Relaxed surfaces of GaSb (F-43m)

Miller indices refer to the conventional cell with roughly a = 6.1 Å. A slab's termination, or an adsorbate's site, needn't be the most stable one. Unless it was free, the lattice is the bulk crystal's, which may come from another functional.

A (210) slab (22 Ga and 22 Sb atoms), relaxed in r2SCAN+rVV10:
44
Lattice="6.1035 0 0 0 13.6479 0 0 0 29.2927" pbc="T T F"
Sb 5.194 2.675 7.316
Sb 4.563 11.656 8.171
Sb 1.229 4.48 8.337
Ga 5.852 0.339 8.377
Ga 1.677 7.368 8.471
Ga 3.228 2.863 9.177
Ga 5.856 9.671 9.413
Sb 4.447 7.4 9.646
Sb 1.818 0.705 9.919
Ga 0.022 5.445 10.534
Ga 3.249 12.192 10.451
Sb 1.635 10.199 11.207
Sb 4.617 3.454 11.348
Ga 0.128 1.394 11.902
Ga 3.167 8.125 11.857
Sb 1.573 6.142 12.588
Sb 4.688 12.966 12.555
Ga 0.092 10.927 13.253
Ga 3.09 4.116 13.371
Sb 4.656 8.863 13.904
Sb 1.612 2.037 14
Ga 3.18 0 14.646
Ga 0.061 6.824 14.646
Sb 1.612 11.611 15.292
Sb 4.656 4.785 15.389
Ga 3.09 9.532 15.922
Ga 0.092 2.721 16.039
Sb 4.688 0.682 16.738
Sb 1.573 7.506 16.705
Ga 3.167 5.523 17.435
Ga 0.128 12.254 17.391
Sb 4.617 10.194 17.944
Sb 1.635 3.449 18.085
Ga 3.249 1.456 18.841
Ga 0.022 8.203 18.758
Sb 1.818 12.943 19.374
Sb 4.447 6.248 19.647
Ga 5.856 3.977 19.88
Ga 3.228 10.785 20.115
Ga 1.677 6.28 20.821
Ga 5.852 13.308 20.916
Sb 1.229 9.168 20.955
Sb 4.563 1.992 21.122
Sb 5.194 10.973 21.976

A (110) slab (10 Ga and 10 Sb atoms), relaxed in r2SCAN+rVV10 with the first 4 atoms held:
20
Lattice="4.3158 0 0 0 6.1035 0 0 0 33.7013" pbc="T T F"
Ga 0 0 15.772
Sb 2.158 1.526 15.772
Ga 2.158 3.052 17.93
Sb 0 4.578 17.93
Sb 2.158 1.721 6.862
Ga 0 0.439 7.635
Ga 2.158 3.007 9.204
Sb 0 4.546 9.325
Sb 2.158 1.531 11.425
Ga 0 6.102 11.481
Ga 2.158 3.041 13.599
Sb 0 4.568 13.626
Sb 2.158 1.516 20.075
Ga 0 6.093 20.102
Ga 2.158 3.05 22.221
Sb 0 4.582 22.277
Sb 2.158 1.494 24.376
Ga 0 6.059 24.497
Ga 2.158 3.491 26.067
Sb 0 4.772 26.839
